Relaxed point defects in SmBi3O6 (P21/c)

Each is one defect in a periodic cell, named by the atoms that it adds and removes. Nearby atoms may have rearranged, and its site needn't be the most stable one. Unless it was free, the lattice is the bulk crystal's, which may come from another functional.

O in place of one Bi atom (Bi23O49Sm8, charge +2, atomic moments summing to 0.9 μB), loosely relaxed in r2SCAN:
80
Lattice="-11.2879 0 0.5543 5.0089 0 10.8734 -5.644 11.1137 0.2772" pbc="T T T"
O -8.397 4.27 0.453
O -8.633 7.034 0.522
O -7.996 9.792 0.69
O -14.278 6.946 0.791
O -11.347 7.095 1.005
O -5.932 7.117 1.039
Bi -1.405 3.023 1.424
Bi -7.001 3.063 1.582
Sm -4.278 5.446 1.571
Bi -9.631 10.915 1.689
Sm -9.917 5.344 1.813
Bi -7.443 8.189 1.97
Bi -12.909 8.251 2.046
O -2.91 1.034 2.692
O -2.829 3.996 2.826
O -15.269 10.856 2.892
O -8.954 0.88 2.995
O -5.818 4.406 3.04
O -8.87 9.338 3.138
O -8.471 3.828 3.169
O -8.284 6.631 3.203
O -3.191 6.769 3.231
O -6.171 9.262 3.211
O -11.37 4.227 3.343
O -14.646 9.706 3.537
O -11.469 9.991 3.476
Bi -4.315 2.658 4.111
Bi -2.08 5.417 4.397
Bi -10.046 2.743 4.494
Sm -7.373 10.889 4.542
Bi -7.467 5.193 4.556
Bi -4.59 8.417 4.555
Bi -10.327 8.615 4.698
Sm -12.957 10.944 4.989
O -0.313 1.548 5.127
O -3.606 4.24 5.436
O -3.039 1.375 5.535
O -5.956 1.594 5.478
O -9.297 4.318 5.713
O -3.139 9.632 5.714
O -8.687 1.409 5.915
O -8.846 9.688 5.897
O -5.899 9.631 5.953
O -2.758 6.822 6.162
O -8.365 6.871 6.323
O -11.571 9.598 6.273
Sm 1.094 0.167 6.653
Bi -1.737 2.475 6.831
Sm -4.567 0.211 6.911
Bi -7.357 2.484 7.186
Bi -4.33 5.781 7.337
Bi -1.997 8.543 7.31
Bi -7.662 8.581 7.413
Bi -9.958 5.892 7.514
O -0.687 0.932 7.878
O 2.407 1.768 8.126
O -6.386 0.866 8.209
O -3.266 1.709 8.264
O -3.162 4.497 8.546
O -3.317 10.062 8.527
O -3.401 7.313 8.652
O -9.043 10.035 8.727
O -8.968 4.523 8.754
O -0.26 6.772 8.803
O -8.896 7.33 8.896
O -5.878 6.408 9.095
Bi 3.4 0.303 9.446
Bi 1.043 3.01 9.485
Bi -2.151 0.209 9.681
Bi -4.378 3.003 9.766
Sm -1.945 5.884 10.069
Bi -4.958 8.051 10.083
Bi -10.193 8.359 10.27
Sm -7.705 5.683 10.351
O 1.728 1.261 10.618
O -3.307 1.588 10.93
O -0.673 4.139 11.021
O 2.188 4.098 10.99
O -8.285 9.454 11.26
O -6.346 4.102 11.379

O in place of one Bi atom (Bi23O49Sm8, charge +4, atomic moments summing to 0.9 μB), loosely relaxed in r2SCAN:
80
Lattice="-11.2879 0 0.5543 5.0089 0 10.8734 -5.644 11.1137 0.2772" pbc="T T T"
O -2.84 4.094 0.141
O -8.391 4.273 0.521
O -8.725 7.025 0.531
O -11.369 4.088 0.571
O -8.03 9.772 0.664
O -14.369 6.959 0.768
O -5.99 7.098 1.054
Bi -1.454 2.948 1.413
O -11.532 6.976 1.362
Bi -6.967 3.059 1.591
Sm -4.277 5.454 1.574
Bi -9.6 10.961 1.603
Sm -9.955 5.311 1.88
Bi -7.52 8.163 1.965
Bi -13.029 8.282 2.109
O -2.921 1.062 2.661
O -2.763 4.068 2.832
O -15.528 11.083 3.031
O -9.176 1.143 3.066
O -5.836 4.479 3.085
O -2.926 6.893 3.117
O -8.952 9.368 3.124
O -8.338 6.617 3.236
O -6.255 9.221 3.199
O -8.469 3.761 3.269
O -11.252 3.951 3.443
O -11.739 9.613 3.391
O -14.797 9.948 3.6
Bi -4.271 2.7 4.122
Bi -1.979 5.448 4.396
Bi -4.596 8.52 4.515
Sm -7.359 10.898 4.485
Bi -9.942 2.714 4.554
Bi -7.453 5.208 4.581
Bi -10.254 8.478 4.7
O -0.154 1.555 4.918
Sm -12.943 10.905 4.943
O -5.915 1.579 5.416
O -3.531 4.29 5.444
O -2.97 1.421 5.505
O -3.083 9.652 5.723
O -9.249 4.226 5.798
O -8.661 1.421 5.862
O -8.808 9.693 5.854
O -5.844 9.669 5.88
O -2.714 6.803 6.153
O -11.51 9.592 6.174
O -8.532 6.913 6.301
Sm 1.124 0.162 6.637
Sm -4.531 0.185 6.844
Bi -1.806 2.531 6.903
Bi -7.307 2.461 7.167
Bi -4.292 5.768 7.317
Bi -1.951 8.547 7.269
Bi -7.702 8.554 7.399
Bi -10.032 5.889 7.62
O -0.734 0.89 7.746
O -6.42 0.753 8.099
O 2.437 1.756 8.097
O -3.29 1.71 8.254
O -3.346 10.019 8.533
O -3.161 4.469 8.561
O -3.349 7.314 8.633
O -9.022 10.017 8.687
O -8.968 4.535 8.834
O -0.266 6.756 8.783
O -8.905 7.329 8.904
O -5.855 6.438 9.17
Bi 3.445 0.269 9.387
Bi 1.088 3.026 9.476
Bi -2.107 0.183 9.625
Bi -4.347 3.005 9.829
Bi -4.849 8.124 9.971
Sm -1.944 5.875 10.102
Bi -10.217 8.38 10.255
Sm -7.692 5.717 10.427
O 1.837 1.275 10.621
O -3.147 1.623 10.909
O -0.661 4.148 11.047
O -8.285 9.438 11.222

O in place of one Bi atom (Bi23O49Sm8, charge -2, atomic moments summing to 0.9 μB), loosely relaxed in r2SCAN:
80
Lattice="-11.2879 0 0.5543 5.0089 0 10.8734 -5.644 11.1137 0.2772" pbc="T T T"
O -2.664 4.151 0.144
O -5.605 7.168 0.343
O -8.505 6.877 0.473
O -14.162 7.049 0.707
O -11.26 6.859 0.812
O -7.955 9.772 0.802
O -13.715 9.901 1.011
Bi -1.413 2.924 1.304
Sm -4.242 5.518 1.421
Sm -9.753 5.164 1.664
Bi -9.623 10.723 1.877
Bi -7.275 7.945 1.979
Bi -12.862 8.146 2.148
Bi -15.421 10.697 2.24
O -6.293 5.349 2.532
O -2.909 3.758 2.797
O -2.543 6.51 2.816
O -3.015 0.984 2.862
O -11.542 4.326 3.067
O -8.793 0.916 3.207
O -8.599 3.763 3.209
O -5.497 6.393 3.269
O -8.71 9.312 3.302
O -8.787 6.581 3.354
O -5.673 9.989 3.38
O -14.37 9.251 3.534
O -11.289 10.043 3.645
Bi -4.328 2.481 4.137
Bi -1.789 5.081 4.11
Bi -9.935 2.592 4.416
Bi -7.695 5.214 4.52
Bi -4.586 8.559 4.571
Bi -10.203 8.498 4.729
Sm -7.38 10.849 4.731
Sm -13.031 10.874 4.945
O -3.594 4.203 5.293
O -0.454 1.355 5.448
O -5.98 1.434 5.563
O -3.188 1.369 5.575
O -9.356 4.26 5.741
O -3.24 9.758 5.779
O -8.746 1.408 5.956
O -2.575 6.869 5.985
O -8.887 9.6 6.044
O -5.983 9.513 6.184
O -8.387 6.779 6.343
O -11.638 9.379 6.387
Sm 1.028 0.208 6.781
Bi -1.823 2.588 6.92
Sm -4.572 0.04 6.993
Bi -4.146 5.738 6.975
Bi -7.297 2.313 7.227
Bi -1.927 8.492 7.253
Bi -10.046 5.774 7.403
Bi -7.61 8.376 7.586
O -2.976 4.459 8.13
O -6.479 0.585 8.16
O 2.471 1.668 8.191
O -3.227 1.631 8.28
O -0.36 1.592 8.291
O -0.512 6.903 8.373
O -3.441 7.157 8.595
O -9.136 4.433 8.765
O -6.168 6.698 8.786
O -3.72 10.02 8.798
O -9.089 7.165 8.889
O -8.95 10.013 8.92
Bi 1.058 2.911 9.49
Bi 3.26 0.092 9.594
Bi -4.679 3.005 9.715
Sm -2.003 5.678 9.918
Bi -2.495 0.304 9.989
Bi -4.866 7.974 10.021
Sm -7.675 5.704 10.272
Bi -10.549 8.137 10.258
O -0.322 4.257 10.513
O -4.274 1.184 10.786
O 1.812 1.294 10.796
O -3.458 4.142 10.923
O -6.279 3.851 11.108

O in place of one Bi atom (Bi23O49Sm8, charge -4, atomic moments summing to 0.9 μB), loosely relaxed in r2SCAN:
80
Lattice="-11.2879 0 0.5543 5.0089 0 10.8734 -5.644 11.1137 0.2772" pbc="T T T"
O -14.266 6.804 0.72
O -5.793 7.032 0.732
O -8.073 9.826 0.688
O -11.35 6.974 0.917
Sm -4.326 5.313 1.405
Bi -1.421 2.824 1.489
Bi -7.017 2.91 1.576
Sm -9.914 5.271 1.717
Bi -7.316 8.209 1.93
Bi -9.984 10.909 1.98
Bi -12.999 8.187 2.23
O -3.055 1.166 2.704
O -0.163 1.335 2.732
O -5.897 1.12 2.835
O -2.83 3.971 2.759
O -5.827 4.194 2.858
O -8.536 3.646 3.112
O -3.494 6.63 3.206
O -5.935 9.441 3.186
O -11.4 4.155 3.255
O -11.458 9.467 3.299
O -8.763 6.512 3.381
O -8.826 9.613 3.422
O -14.268 9.565 3.652
Bi -4.4 2.558 4.051
Bi -2.122 5.429 4.278
Bi -4.351 8.567 4.367
Sm -7.147 11.054 4.4
Bi -10.197 2.68 4.452
Bi -7.753 5.2 4.625
Bi -10.081 8.478 4.748
Sm -12.769 10.943 4.748
O -0.178 1.79 5.445
O -3.511 4.374 5.467
O -2.937 1.339 5.593
O -5.838 1.596 5.625
O -9.508 4.448 5.631
O -8.635 1.385 5.741
O -3.073 9.78 5.855
O -5.936 9.79 6.034
O -2.519 6.919 6.127
O -8.748 9.65 6.078
O -11.458 9.686 6.083
O -8.128 6.864 6.347
Sm 1.111 0.221 6.708
Sm -4.49 0.163 6.939
Bi -1.769 2.481 6.972
Bi -7.307 2.326 7.191
Bi -4.226 5.88 7.164
Bi -1.992 8.682 7.34
Bi -7.457 8.663 7.417
Bi -9.944 6.035 7.525
O -0.745 0.902 8.026
O 2.372 1.757 8.11
O -6.384 0.732 8.215
O -3.318 1.722 8.365
O -3.231 4.537 8.405
O -8.98 4.575 8.623
O -3.354 7.379 8.572
O -3.415 10.071 8.631
O -0.194 6.66 8.713
O -8.855 7.371 8.904
O -9.018 10.05 8.865
O -5.858 6.314 9.032
Bi 0.931 3.013 9.39
Bi 3.133 0.257 9.722
Bi -4.617 3.018 9.767
Bi -2.362 0.257 9.887
Sm -2.002 5.817 9.992
Bi -5.013 7.934 10.13
Sm -7.707 5.596 10.309
Bi -10.232 8.219 10.349
O 1.361 1.218 10.552
O 2.123 4.041 10.831
O -3.913 1.382 10.945
O -0.722 4.03 10.85
O -3.453 4.193 11.17
O -6.334 3.974 11.269
O -3.636 6.875 11.284
O -8.356 9.44 11.466

Sm in place of one O atom (Bi24O47Sm9, charge +1), loosely relaxed in r2SCAN:
80
Lattice="-11.2879 0 0.5543 5.0089 0 10.8734 -5.644 11.1137 0.2772" pbc="T T T"
O -8.541 7.123 0.461
O -5.614 7.175 0.585
O -14.172 6.949 0.741
O -7.693 10.01 0.906
O -13.726 9.701 1.011
Bi -1.348 3.123 1.29
Sm -4.252 5.472 1.503
Sm -9.939 5.495 1.604
Bi -7.048 3.232 1.661
Bi -9.407 10.887 1.879
Bi -7.208 8.183 1.967
Bi -12.913 8.097 2.245
Bi -15.323 10.756 2.164
O -11.837 4.904 2.746
O -2.887 3.887 2.819
O -6.114 4.785 2.754
O -8.403 0.893 3.045
O -2.808 1.097 2.962
O -8.737 3.908 2.998
O -2.999 6.651 3.07
O -8.878 6.701 3.336
O -5.619 9.878 3.333
O -8.586 9.456 3.391
O -11.354 9.766 3.53
O -14.302 9.32 3.566
Bi -9.873 2.247 3.913
Bi -1.737 5.322 4.123
Bi -4.033 2.565 4.186
Bi -4.431 8.481 4.504
Bi -7.972 5.309 4.61
Bi -10.018 8.507 4.724
Sm -7.178 10.875 4.775
Sm -12.847 10.696 4.92
O -5.903 1.282 5.476
O 0.135 1.265 5.539
O -3.093 4.069 5.474
O -9.831 4.697 5.564
O -2.949 1.367 5.719
O -3.223 9.778 5.774
O -2.522 6.826 6.006
O -5.964 9.271 6.13
O -8.781 9.721 6.083
O -8.374 6.911 6.359
O -11.559 9.474 6.496
Bi -6.542 2.76 6.91
Sm -9.748 2.896 6.917
Bi -4.05 5.607 7.036
Sm -4.511 0.046 7.052
Bi -1.822 2.483 7.174
Bi -1.912 8.478 7.294
Bi -10.277 6.229 7.446
Sm -4.784 10.81 7.377
Bi -7.553 8.442 7.576
O 2.149 1.542 8.049
O -0.927 0.594 8.138
O -2.831 4.413 8.287
O -6.175 1.271 8.432
O -3.292 1.671 8.463
O -9.527 4.551 8.553
O -0.489 6.943 8.596
O -3.454 7.12 8.58
O -6.187 6.69 8.659
O -3.202 9.932 8.809
O -9.107 7.295 8.936
O -9.209 10.026 9.084
Bi 3.386 0.437 9.466
Bi 0.845 2.965 9.696
Bi -4.681 2.954 9.779
Bi -2.403 0.22 9.941
Bi -4.958 8.011 9.92
Sm -2.011 5.862 10.004
Sm -7.753 5.74 10.155
Bi -10.446 8.242 10.432
O 1.779 1.336 10.811
O -0.63 4.104 10.928
O 2.167 4.176 10.861
O -4.097 1.296 11.019
O -6.338 4.014 11.037
O -3.39 4.244 11.189
O -6.309 7.065 11.423

Sm in place of one O atom (Bi24O47Sm9, charge +3), relaxed in r2SCAN:
80
Lattice="-11.2879 0 0.5543 5.0089 0 10.8734 -5.644 11.1137 0.2772" pbc="T T T"
O -2.757 4.125 0.138
O -8.55 6.924 0.479
O -5.676 7.005 0.455
O -7.997 9.709 0.559
O -11.321 6.954 0.797
O -13.89 9.712 0.887
Bi -1.488 2.955 1.42
Sm -4.285 5.341 1.422
Bi -7.168 2.918 1.66
Sm -9.956 5.289 1.767
Bi -7.256 8.042 1.826
Bi -9.795 10.73 1.847
Bi -15.169 10.996 2.144
Bi -13.066 8.069 2.189
O -5.873 4.334 2.805
O -3.386 1 2.934
O -8.071 1.06 2.882
O -2.963 3.76 2.906
O -2.948 6.535 2.944
O -8.526 3.849 3.065
O -11.517 4.226 3.232
O -8.714 6.728 3.234
O -8.567 9.422 3.208
O -11.234 9.731 3.421
O -5.568 10.513 3.43
O -14.346 9.438 3.557
Bi -4.44 2.676 4.152
Bi -1.969 5.24 4.28
Bi -7.569 5.262 4.471
Bi -9.882 8.303 4.541
Bi -10.085 2.728 4.564
Bi -4.618 9.031 4.593
Sm -7.457 11.109 4.61
Sm -12.745 10.756 4.664
O -0.506 1.892 5.277
O -3.596 4.227 5.448
O -9.534 4.609 5.39
O -3.19 1.426 5.676
O -3.311 10.286 5.694
O -6.151 1.221 5.95
O -2.598 6.717 6.041
O -8.783 9.597 5.959
O -8.389 6.871 6.201
O -6.074 9.904 6.195
O -8.911 1.962 6.484
O -11.713 9.568 6.51
Sm 0.632 0.571 6.777
Bi -2.123 2.773 7.011
Bi -7.236 3.194 7.077
Bi -4.389 5.852 7.144
Sm -10.031 11.041 7.231
Bi -9.908 5.792 7.324
Bi -1.802 8.165 7.343
Sm -7.5 0.131 7.447
Bi -7.57 8.462 7.486
O -3.378 4.438 8.344
O -0.749 1.457 8.358
O -3.439 1.616 8.398
O -8.646 4.455 8.371
O -0.526 6.838 8.422
O 2.166 0.258 8.491
O -3.45 7.238 8.602
O -9.004 7.22 8.842
O -8.691 9.958 8.794
O -5.907 6.296 8.967
O -11.95 10.555 9.492
Bi 0.923 2.834 9.613
Bi -2.304 0.364 9.818
Bi -4.73 3.034 9.827
Sm -2.037 5.709 9.943
Bi 3.515 0.253 10.108
Bi -5.019 7.881 10.106
Sm -7.726 5.616 10.255
Bi -10.401 8.201 10.295
O -0.566 4.001 10.626
O -3.903 1.405 11.013
O 1.505 1.393 11.03
O -3.427 4.178 11.198
O -6.336 3.912 11.29
O -9.204 6.902 11.568

Sm in place of one O atom (Bi24O47Sm9, charge +5), loosely relaxed in r2SCAN:
80
Lattice="-11.2879 0 0.5543 5.0089 0 10.8734 -5.644 11.1137 0.2772" pbc="T T T"
O -2.799 4.271 0.214
O -8.559 7.063 0.459
O -5.605 7.241 0.465
O -11.338 7.07 0.682
O -14.141 7.059 0.808
O -7.949 9.886 0.855
O -13.71 9.86 1.04
Bi -1.434 3.078 1.278
Sm -4.275 5.544 1.512
Bi -6.978 3.24 1.567
Sm -9.924 5.504 1.685
Bi -7.272 8.156 1.977
Bi -9.665 10.775 2.044
Bi -12.887 8.148 2.239
Bi -15.317 10.801 2.341
O -6.142 4.834 2.747
O -2.938 1.084 2.861
O -8.611 3.873 2.918
O -3.01 3.887 2.951
O -11.707 4.734 3.024
O -2.846 6.686 3.029
O -8.658 9.403 3.339
O -5.644 9.881 3.269
O -8.663 1.043 3.413
O -8.756 6.661 3.353
O -14.268 9.382 3.592
O -11.192 10.15 3.648
Bi -10.159 2.578 3.837
Bi -4.238 2.487 4.156
Bi -1.837 5.243 4.159
Bi -7.749 5.218 4.463
Bi -4.459 8.481 4.475
Sm -7.228 10.912 4.691
Bi -10.099 8.512 4.785
O 0.051 1.385 5.04
Sm -12.9 10.847 5.03
O -9.482 3.993 5.326
O -3.048 1.372 5.647
O -3.598 3.996 5.635
O -3.192 9.677 5.736
O -5.969 1.42 5.752
O -2.671 6.823 6.019
O -5.964 9.363 6.12
O -8.765 9.658 6.053
O -8.593 6.844 6.343
O -11.527 9.444 6.428
Sm 0.93 2.873 6.5
O -8.694 1.397 6.881
Bi -2.271 2.926 7.021
Sm -4.465 -0.001 7.063
Bi -4.349 5.878 7.12
Bi -1.924 8.467 7.232
Sm -4.585 10.862 7.216
Bi -6.926 2.378 7.349
Bi -7.607 8.378 7.485
Bi -10.273 6.046 7.662
O 0.106 1.52 8.11
O -3.231 4.488 8.321
O -3.247 1.68 8.414
O -0.452 6.906 8.505
O -6.18 0.865 8.571
O -3.463 7.253 8.568
O -3.198 10.086 8.745
O -6.067 6.54 8.816
O -9.62 4.232 8.85
O -9.085 7.135 8.992
O -8.969 9.966 8.993
Bi 0.922 2.776 9.868
Bi -4.656 2.984 9.897
Bi -2.413 0.199 10.035
Sm -2.032 5.883 9.976
Bi -4.972 8.026 10.002
Bi -1.831 10.964 10.048
O 2.838 1.656 10.191
Sm -7.708 5.706 10.299
Bi -10.449 8.231 10.438
O -0.635 4.244 10.885
O -3.927 1.341 11.084
O -3.387 4.243 11.146
O -6.274 3.993 11.218

Sm in place of one O atom (Bi24O47Sm9, charge -1), loosely relaxed in r2SCAN:
80
Lattice="-11.2879 0 0.5543 5.0089 0 10.8734 -5.644 11.1137 0.2772" pbc="T T T"
O -5.69 7.007 0.589
O -14.201 6.913 0.778
O -11.357 7.279 0.823
O -7.889 9.996 0.791
O -13.651 9.899 1.037
Bi -1.53 2.953 1.398
Sm -4.262 5.409 1.506
Bi -6.285 2.619 1.676
Sm -9.925 5.685 1.692
Sm -9.573 2.647 1.791
Bi -9.572 11.067 1.794
Bi -7.279 8.306 1.949
Bi -15.668 10.49 2.107
Bi -12.934 8.306 2.229
O -2.741 1.141 2.819
O -2.799 3.962 2.822
O -8.569 4.152 3.019
O -5.752 4.237 3.005
O -11.388 4.303 3.007
O -3.335 6.681 3.199
O -8.786 9.539 3.332
O -5.839 9.745 3.297
O -8.846 6.815 3.363
O -11.534 9.807 3.45
O -14.452 9.526 3.697
Bi -4.176 2.62 4.157
Bi -1.918 5.469 4.263
Bi -7.518 5.394 4.357
Bi -4.506 8.476 4.554
Bi -10.161 8.535 4.665
Sm -7.332 10.848 4.733
Bi -10.441 3.017 4.94
Sm -12.972 10.825 5.033
O -0.36 1.327 5.429
O -5.961 1.49 5.44
O -3.342 4.323 5.423
O -3.053 1.329 5.682
O -8.711 4.289 5.808
O -8.792 1.318 5.92
O -3.149 9.609 5.88
O -2.49 6.86 6.069
O -8.832 9.63 6.1
O -5.923 9.521 6.159
O -11.586 9.571 6.28
O -8.124 6.889 6.351
Sm 1.075 0.087 6.816
Sm -4.585 0.125 6.987
Bi -1.687 2.418 6.971
Bi -7.385 2.39 7.064
Bi -4.167 5.839 7.071
Bi -1.873 8.541 7.329
Bi -9.743 5.77 7.363
Bi -7.612 8.572 7.576
O -6.501 0.664 8.121
O 2.396 1.707 8.138
O -0.681 0.927 8.22
O -3.153 4.506 8.307
O -3.358 1.782 8.357
O -3.333 7.287 8.526
O -8.842 4.453 8.74
O -0.343 6.496 8.666
O -3.274 10.004 8.693
O -8.947 7.225 8.897
O -9.019 10.089 8.902
O -5.783 6.304 9.079
Bi 1.085 2.976 9.409
Bi 3.487 0.301 9.486
Bi -4.732 3.243 9.467
Bi -2.531 0.408 9.888
Bi -4.876 8.041 9.94
Sm -2.047 5.689 10.033
Sm -7.671 5.707 10.307
Bi -10.547 7.969 10.368
O -4.387 1.397 10.736
O 1.829 1.382 10.7
O -0.696 3.969 10.972
O 2.214 4.142 10.963
O -3.664 4.196 11.05
O -6.268 3.898 11.249
O -3.523 7.089 11.279

Sm in place of one O atom (Bi24O47Sm9, charge -3), loosely relaxed in r2SCAN:
80
Lattice="-11.2879 0 0.5543 5.0089 0 10.8734 -5.644 11.1137 0.2772" pbc="T T T"
O -8.595 7.123 0.433
O -14.272 6.84 0.741
O -5.789 7.058 0.731
O -11.425 7.25 0.831
O -7.767 9.961 0.845
O -13.636 9.868 1.051
Bi -1.506 2.894 1.424
Sm -4.365 5.3 1.411
Sm -9.959 5.662 1.687
Sm -9.51 2.588 1.801
Bi -9.544 11.024 1.795
Bi -6.415 2.008 1.954
Bi -7.239 8.247 1.967
Bi -15.734 10.496 2.104
Bi -12.995 8.255 2.263
O -2.703 1.114 2.798
O -2.817 3.954 2.772
O -5.736 3.965 2.898
O -8.518 4.175 2.92
O -11.328 4.194 3.037
O -3.494 6.633 3.22
O -5.848 9.734 3.293
O -11.6 9.639 3.415
O -9.006 6.73 3.48
O -8.844 9.562 3.453
O -14.469 9.538 3.665
Bi -4.267 2.556 4.146
Bi -7.426 5.388 4.205
Bi -2.061 5.463 4.251
Bi -4.477 8.485 4.563
Bi -10.205 8.512 4.705
Sm -7.342 10.823 4.759
Bi -10.308 2.985 4.963
Sm -12.954 10.947 4.957
O -0.318 1.355 5.361
O -3.454 4.351 5.42
O -5.891 1.561 5.595
O -3.01 1.263 5.717
O -8.471 4.33 5.746
O -3.184 9.736 5.783
O -8.714 1.4 5.958
O -2.609 6.921 6.028
O -5.933 9.543 6.203
O -8.802 9.559 6.187
O -11.561 9.691 6.2
O -7.784 6.841 6.435
Sm 1.128 0.123 6.799
Sm -4.571 0.11 7.016
Bi -1.679 2.4 6.953
Bi -4.274 5.869 7.069
Bi -7.32 2.411 7.193
Bi -9.526 5.766 7.186
Bi -1.918 8.565 7.348
Bi -7.527 8.613 7.621
O -0.71 0.871 8.134
O 2.435 1.681 8.149
O -6.445 0.653 8.203
O -3.182 4.585 8.287
O -3.31 1.814 8.378
O -3.461 7.374 8.466
O -0.584 7.035 8.59
O -8.878 4.449 8.69
O -3.311 10.022 8.737
O -8.947 7.231 8.877
O -9.123 10.065 8.991
O -5.798 6.274 9.138
Bi 3.482 0.305 9.521
Bi 0.996 2.983 9.479
Bi -4.693 3.278 9.494
Bi -2.512 0.419 9.924
Sm -2.046 5.825 9.972
Bi -4.957 8.05 9.98
Sm -7.725 5.661 10.312
Bi -10.403 8.142 10.325
O -0.436 4.421 10.471
O 1.822 1.323 10.734
O -4.361 1.389 10.736
O 2.25 4.057 10.95
O -3.626 4.222 11.054
O -6.257 3.908 11.258

Sm in place of one O atom (Bi24O47Sm9, charge +2, atomic moments summing to 0.7 μB), loosely relaxed in r2SCAN:
80
Lattice="-11.2879 0 0.5543 5.0089 0 10.8734 -5.644 11.1137 0.2772" pbc="T T T"
O -8.532 7.114 0.465
O -11.308 7.05 0.561
O -5.61 7.186 0.554
O -14.162 6.972 0.735
O -7.698 9.993 0.892
O -13.714 9.733 1.024
Bi -1.392 3.124 1.268
Sm -4.259 5.5 1.506
Sm -9.933 5.494 1.616
Bi -7.035 3.231 1.665
Bi -9.393 10.89 1.878
Bi -7.211 8.174 1.957
Bi -12.894 8.112 2.232
Bi -15.322 10.736 2.193
O -6.134 4.819 2.736
O -2.893 3.897 2.804
O -11.769 4.814 2.816
O -2.769 1.097 2.953
O -8.699 3.891 3.012
O -2.966 6.656 3.053
O -8.565 0.944 3.183
O -8.864 6.7 3.333
O -5.599 9.918 3.332
O -8.581 9.454 3.382
O -11.344 9.805 3.524
O -14.286 9.326 3.559
Bi -9.988 2.397 3.929
Bi -1.752 5.314 4.134
Bi -4.026 2.542 4.165
Bi -4.435 8.492 4.5
Bi -7.922 5.336 4.601
Bi -10.031 8.509 4.708
Sm -7.187 10.857 4.775
Sm -12.848 10.707 4.92
O -5.865 1.282 5.449
O 0.231 1.282 5.472
O -3.138 4.065 5.467
O -9.762 4.554 5.488
O -2.935 1.362 5.706
O -3.217 9.769 5.772
O -2.563 6.826 6.006
O -5.958 9.269 6.123
O -8.786 9.7 6.066
O -8.4 6.877 6.357
O -11.567 9.464 6.482
Bi -6.566 2.69 6.906
Sm -4.497 0.022 7.047
Sm -9.782 2.906 6.997
Bi -4.079 5.619 7.044
Bi -1.86 2.52 7.17
Bi -1.929 8.486 7.28
Sm -4.776 10.815 7.362
Bi -10.31 6.233 7.481
Bi -7.556 8.417 7.562
O -0.907 0.648 8.103
O 2.178 1.538 8.068
O -2.86 4.407 8.289
O -6.19 1.195 8.401
O -3.308 1.674 8.453
O -9.573 4.551 8.589
O -0.481 6.933 8.574
O -3.461 7.112 8.587
O -6.194 6.706 8.662
O -3.224 9.922 8.802
O -9.124 7.291 8.921
O -9.174 10.017 9.075
Bi 3.406 0.405 9.466
Bi 0.838 2.946 9.728
Bi -4.676 2.957 9.802
Bi -2.394 0.232 9.929
Bi -4.948 8.017 9.929
Sm -2.012 5.856 10
Sm -7.743 5.752 10.155
Bi -10.451 8.249 10.43
O 1.837 1.362 10.842
O -0.626 4.104 10.935
O 2.166 4.19 10.876
O -4.063 1.315 11.041
O -6.349 4.021 11.047
O -3.388 4.236 11.193

Sm in place of one O atom (Bi24O47Sm9, charge +4, atomic moments summing to 0.7 μB), loosely relaxed in r2SCAN:
80
Lattice="-11.2879 0 0.5543 5.0089 0 10.8734 -5.644 11.1137 0.2772" pbc="T T T"
O -2.87 4.205 0.159
O -8.59 7.077 0.459
O -5.636 7.204 0.481
O -11.38 7.063 0.638
O -14.18 7.024 0.749
O -7.905 9.896 0.86
O -13.696 9.867 1.037
Bi -1.442 3.047 1.153
Sm -4.314 5.485 1.477
Bi -7.071 3.221 1.604
Sm -9.972 5.5 1.665
Bi -7.28 8.132 1.972
Bi -9.653 10.768 2.045
Bi -12.904 8.101 2.153
Bi -15.3 10.816 2.368
O -2.896 1.08 2.824
O -6.212 4.841 2.758
O -8.733 3.847 2.961
O -3.076 3.895 2.968
O -11.764 4.792 2.977
O -2.866 6.695 2.957
O -5.609 9.897 3.249
O -8.805 6.635 3.343
O -8.626 9.404 3.362
O -8.731 1.059 3.506
O -14.223 9.404 3.592
O -11.115 10.284 3.756
Bi -10.263 2.554 3.991
Bi -4.25 2.449 4.144
Bi -1.843 5.245 4.069
Bi -4.416 8.465 4.436
Bi -7.812 5.182 4.454
Sm -7.203 10.915 4.696
Bi -10.099 8.592 4.804
Sm -12.908 10.883 5.082
O 0.095 1.362 5.199
O -9.6 3.954 5.446
O -3.01 1.364 5.601
O -3.734 3.922 5.706
O -3.17 9.648 5.734
O -5.955 1.443 5.772
O -2.694 6.817 5.999
O -5.941 9.346 6.074
O -8.739 9.703 6.086
O -8.452 6.938 6.28
O -11.523 9.481 6.467
Sm 1.032 2.858 6.787
O -8.623 1.383 6.964
Bi -2.287 2.954 6.981
Sm -4.451 0.049 7.064
Bi -4.363 5.87 7.115
Bi -1.894 8.403 7.245
Sm -4.558 10.829 7.191
Bi -6.88 2.439 7.36
Bi -10.164 6.158 7.485
Bi -7.553 8.447 7.496
O 0.079 1.328 8.219
O -3.199 4.514 8.311
O -3.216 1.705 8.396
O -9.149 4.537 8.46
O -0.432 6.844 8.521
O -6.1 0.98 8.639
O -3.475 7.248 8.571
O -3.141 10.077 8.73
O -6.06 6.512 8.81
O -9.082 7.286 8.919
O -9.023 10.021 9.023
Bi -4.64 2.973 9.861
Bi -2.383 0.198 10.04
Sm -2.041 5.864 9.983
Bi -5.011 8.017 9.997
Bi -1.804 10.951 10.048
Bi 0.73 2.444 10.113
O 2.866 1.642 10.182
Sm -7.807 5.646 10.168
Bi -10.492 8.211 10.382
O -0.707 4.162 10.91
O -3.87 1.39 11.094
O -6.315 3.981 11.157
O -3.433 4.264 11.169
